Relaxed surfaces of Sb2Po2S (R-3m)

Miller indices refer to the conventional cell with roughly a = 4.2 Å, c = 30.4 Å. A slab's termination, or an adsorbate's site, needn't be the most stable one. Unless it was free, the lattice is the bulk crystal's, which may come from another functional.

A (0001) slab (4 Po, 2 S and 4 Sb atoms), relaxed in r2SCAN+rVV10:
10
Lattice="4.2299 0 0 -2.115 3.6632 0 0 0 31.2258" pbc="T T F"
Po 0 0 7.17
Sb 2.115 1.221 8.982
S 0 2.442 10.603
Sb 0 0 12.221
Po 2.115 1.221 14.047
Po 0 2.442 17.179
Sb 0 0 19.005
S 2.115 1.221 20.622
Sb 0 2.442 22.244
Po 0 0 24.055
